Relaxed crystal structures

Ag2CuFeO4 (P2/m), relaxed in r2SCAN+U:
{"group": "P2/m", "cell": {"a": 5.556, "b": 2.902, "c": 6.497, "beta": 110.15}, "sites": [["Ag", "1a", 0, 0, 0], ["Ag", "1e", 0.5, 0.5, 0], ["Cu", "1f", 0, 0.5, 0.5], ["Fe", "1g", 0.5, 0, 0.5], ["O", "2m", 0.0933, 0, 0.3431], ["O", "2n", 0.4629, 0.5, 0.6806]]}
